Relaxed surfaces of MnPd5Hg2 (C2/m)

Miller indices refer to the conventional cell with roughly a = 9.5 Å, b = 5.9 Å, c = 9.5 Å, beta = 103.0°. A slab's termination, or an adsorbate's site, needn't be the most stable one. Unless it was free, the lattice is the bulk crystal's, which may come from another functional.

A (001) slab with H added as an adsorbate (1 H, 4 Hg, 2 Mn and 10 Pd atoms, net moment 9.5 μB), relaxed in RPBE with the first 8 atoms held:
17
Lattice="5.705 0 0 2.5298 5.1134 0 0 0 21.2554" pbc="T T F"
Hg 2.003 1.244 5.736
Hg 6.048 3.756 5.756
Pd 4.842 1.166 6.08
Pd 3.193 3.822 6.08
Pd 6.476 2.27 8.22
Pd 4.906 4.798 8.22
Pd 3.606 2.239 8.317
Mn 7.743 4.808 8.361
Mn 5.041 3.13 10.386
Pd 0.945 0.587 10.481
Pd 3.794 0.563 10.526
Pd 2.187 3.151 10.526
Pd 5.391 1.68 12.753
Pd 3.898 4.086 12.754
Hg 2.49 1.547 12.983
Hg 6.77 4.205 12.969
H 4.643 2.881 13.781

A (001) slab (4 Hg, 2 Mn and 10 Pd atoms, net moment 9.6 μB), relaxed in RPBE with the first 8 atoms held:
16
Lattice="5.705 0 0 2.5298 5.1134 0 0 0 21.2554" pbc="T T F"
Hg 2.003 1.244 5.736
Hg 6.048 3.756 5.756
Pd 4.842 1.166 6.08
Pd 3.193 3.822 6.08
Pd 6.476 2.27 8.22
Pd 4.906 4.798 8.22
Pd 3.606 2.239 8.317
Mn 7.743 4.808 8.361
Pd 0.96 0.596 10.437
Mn 5.058 3.141 10.394
Pd 3.797 0.566 10.533
Pd 2.191 3.152 10.533
Pd 5.418 1.661 12.673
Pd 3.892 4.119 12.673
Hg 2.551 1.584 13.017
Hg 6.74 4.185 12.996
